Relaxed crystal structures

GdHO (R-3m), relaxed in r2SCAN:
{"group": "R-3m", "cell": {"a": 3.825, "c": 18.877}, "sites": [["Gd", "6c", 0, 0, 0.2439], ["O", "6c", 0, 0, 0.1193], ["H", "6c", 0, 0, 0.3688]]}

Gd4CO4 (R-3m), relaxed in r2SCAN:
{"group": "R-3m", "cell": {"a": 3.654, "c": 35.288}, "sites": [["Gd", "6c", 0, 0, 0.2939], ["Gd", "6c", 0, 0, 0.1234], ["C", "3a", 0, 0, 0], ["O", "6c", 0, 0, 0.4142], ["O", "6c", 0, 0, 0.1912]]}

Gd6C2O5 (R-3m), relaxed in r2SCAN:
{"group": "R-3m", "cell": {"a": 3.628, "c": 52.715}, "sites": [["Gd", "6c", 0, 0, 0.3612], ["Gd", "6c", 0, 0, 0.0809], ["Gd", "6c", 0, 0, 0.1959], ["C", "6c", 0, 0, 0.2789], ["O", "3a", 0, 0, 0], ["O", "6c", 0, 0, 0.4421], ["O", "6c", 0, 0, 0.1503]]}

Gd3HCO2 (R-3m), relaxed in r2SCAN:
{"group": "R-3m", "cell": {"a": 3.671, "c": 53.592}, "sites": [["Gd", "6c", 0, 0, 0.3616], ["Gd", "6c", 0, 0, 0.25], ["Gd", "6c", 0, 0, 0.1351], ["C", "6c", 0, 0, 0.4426], ["O", "6c", 0, 0, 0.3172], ["O", "6c", 0, 0, 0.0562], ["H", "6c", 0, 0, 0.1792]]}

Gd3O3N (Cmcm), relaxed in r2SCAN:
{"group": "Cmcm", "cell": {"a": 3.354, "b": 11.362, "c": 10.848}, "sites": [["Gd", "4c", 0, 0.3873, 0.25], ["Gd", "8f", 0, 0.1282, 0.0698], ["N", "4b", 0, 0.5, 0], ["O", "4c", 0, 0.0229, 0.25], ["O", "8f", 0, 0.2244, 0.6217]]}

Gd4O5F2 (R-3m), relaxed in r2SCAN:
{"group": "R-3m", "cell": {"a": 3.797, "c": 36.896}, "sites": [["Gd", "6c", 0, 0, 0.3721], ["Gd", "6c", 0, 0, 0.2154], ["O", "3a", 0, 0, 0], ["O", "6c", 0, 0, 0.2784], ["O", "6c", 0, 0, 0.4349], ["F", "6c", 0, 0, 0.1476]]}

Gd3O4F (R-3m), relaxed in r2SCAN:
{"group": "R-3m", "cell": {"a": 3.773, "c": 54.591}, "sites": [["Gd", "6c", 0, 0, 0.3065], ["Gd", "6c", 0, 0, 0.413], ["Gd", "6c", 0, 0, 0.1998], ["O", "6c", 0, 0, 0.3491], ["O", "6c", 0, 0, 0.0533], ["O", "6c", 0, 0, 0.4557], ["O", "6c", 0, 0, 0.2426], ["F", "6c", 0, 0, 0.1537]]}

Gd2ONF (P-3m1), relaxed in r2SCAN:
{"group": "P-3m1", "cell": {"a": 3.7, "c": 12.337}, "sites": [["Gd", "2d", "1/3", "2/3", 0.1225], ["Gd", "2d", "1/3", "2/3", 0.6485], ["O", "2d", "1/3", "2/3", 0.9282], ["N", "2c", 0, 0, 0.2639], ["F", "2d", "1/3", "2/3", 0.4439]]}
